Relaxed structures: Fm-3m Ag(100) on P4/nmm BaHBr(001)

5 cells of Ag(100) on 2 of BaHBr(001), with [031] along [110]; the film is strained by −1.0% and −1.0% in the plane and +1.4% along its normal. The learned potential PET-MAD placed the film on the substrate, for up to three pairs of terminations. DFT then relaxed up to 6 Å on each side of the interface, with the rest of the substrate held and the rest of the film rigid, and the same atoms of each slab alone.

The interface (Ag30Ba12Br12H12), relaxed in r2SCAN+rVV10:
66
Lattice="4.5178 4.5178 0 -4.5178 4.5178 0 0 0 46.08" pbc="T T F"
Br -2.26 4.52 6.75
Br 2.258 4.52 6.75
Ba 0 2.261 7.924
Ba 0 6.779 7.924
H 0 0 9.335
H 2.254 2.257 9.335
H 0 4.518 9.335
H 2.254 6.775 9.335
Ba -2.264 4.521 10.753
Ba 2.254 4.521 10.753
Br 0 2.259 11.839
Br 0 6.777 11.839
Br -2.259 4.518 14.129
Br 2.259 4.518 14.129
Ba 0 2.259 15.225
Ba 0 6.777 15.225
H 0 0 16.653
H -2.259 2.259 16.653
H 2.259 2.259 16.653
H 0 4.518 16.653
Ba -2.259 4.518 18.081
Ba 2.259 4.518 18.081
Br 0 2.259 19.177
Br 0 6.777 19.177
Br -2.259 4.518 21.467
Br 2.259 4.518 21.467
Ba 0 2.259 22.553
Ba 0 6.777 22.552
H -0.001 0.002 23.953
H 2.26 2.26 23.953
H 0 4.517 23.953
H 2.257 6.777 23.953
Ba -2.259 4.518 25.374
Ba 2.258 4.519 25.37
Br 0 2.26 26.341
Br 0 6.778 26.341
Ag -0.451 0.887 29.058
Ag 0.451 3.652 29.059
Ag -2.258 4.528 29.123
Ag 1.383 6.336 29.058
Ag -1.383 7.239 29.058
Ag 1.349 1.824 31.109
Ag -1.349 2.715 31.109
Ag 2.259 4.529 31.076
Ag -0.446 5.439 31.109
Ag 0.446 8.136 31.109
Ag -0.452 0.91 33.175
Ag 0.453 3.629 33.175
Ag -2.259 4.528 33.182
Ag 1.359 6.335 33.175
Ag -1.359 7.24 33.175
Ag 1.356 1.818 35.245
Ag -1.355 2.721 35.245
Ag 2.259 4.528 35.245
Ag -0.452 5.432 35.245
Ag 0.452 8.143 35.245
Ag -0.454 0.913 37.322
Ag 0.45 3.623 37.322
Ag -2.261 4.527 37.322
Ag 1.353 6.334 37.322
Ag -1.357 7.238 37.322
Ag 1.353 1.818 39.361
Ag -1.358 2.721 39.361
Ag 2.257 4.528 39.361
Ag -0.454 5.432 39.361
Ag 0.449 8.143 39.361

The strained slab of Fm-3m Ag(100) alone (Ag30), relaxed in r2SCAN+rVV10:
30
Lattice="4.5178 4.5178 0 -4.5178 4.5178 0 0 0 24" pbc="T T F"
Ag -0.453 0.915 6.848
Ag 0.45 3.625 6.848
Ag -2.26 4.529 6.848
Ag 1.354 6.336 6.848
Ag -1.357 7.239 6.848
Ag 1.354 1.817 8.887
Ag -1.356 2.721 8.887
Ag 2.258 4.528 8.887
Ag -0.453 5.431 8.887
Ag 0.451 8.142 8.887
Ag -0.452 0.914 10.965
Ag 0.452 3.624 10.965
Ag -2.259 4.528 10.965
Ag 1.355 6.335 10.965
Ag -1.355 7.238 10.965
Ag 1.356 1.818 13.035
Ag -1.354 2.721 13.035
Ag 2.26 4.528 13.035
Ag -0.451 5.432 13.035
Ag 0.453 8.143 13.035
Ag -0.453 0.913 15.113
Ag 0.451 3.623 15.113
Ag -2.26 4.527 15.113
Ag 1.354 6.334 15.113
Ag -1.356 7.237 15.113
Ag 1.354 1.818 17.152
Ag -1.357 2.721 17.152
Ag 2.257 4.528 17.152
Ag -0.453 5.432 17.152
Ag 0.45 8.143 17.152
